Relaxed structures: Fm-3m La(100) on Fm-3m Rh(100)

1 cell of La(100) on 2 of Rh(100), with [01-1] along [001]; the film is strained by +2.1% and +2.1% in the plane and −4.8% along its normal. The learned potential PET-MAD placed the film on the substrate, for up to three pairs of terminations. DFT then relaxed up to 6 Å on each side of the interface, with the rest of the substrate held and the rest of the film rigid, and the same atoms of each slab alone.

The interface (La5Rh14), relaxed in r2SCAN+rVV10:
19
Lattice="2.6831 2.6831 0 -2.6831 2.6831 0 0 0 38.4" pbc="T T F"
Rh -2.678 2.68 7.536
Rh 0.005 2.68 7.536
Rh -1.34 1.339 9.344
Rh -1.34 4.022 9.344
Rh -2.683 2.683 11.238
Rh 0.001 2.683 11.238
Rh -1.342 1.342 13.132
Rh 1.342 1.342 13.132
Rh -0.005 2.679 15.026
Rh 2.678 2.687 15.026
Rh 1.331 1.341 16.908
Rh 1.322 4.024 16.881
Rh -0.001 0.04 18.814
Rh -0.002 2.643 18.812
La 0.777 4.02 20.875
La 0.6 1.331 23.934
La 0.629 4.012 26.298
La 0.623 1.315 28.901
La 0.62 3.994 31.208

The strained slab of Fm-3m La(100) alone (La5), relaxed in r2SCAN+rVV10:
5
Lattice="2.6831 2.6831 0 -2.6831 2.6831 0 0 0 23.04" pbc="T T F"
La 0.601 4.015 6.798
La 0.601 1.331 9.104
La 0.601 4.016 11.565
La 0.596 1.319 14.168
La 0.593 3.998 16.475
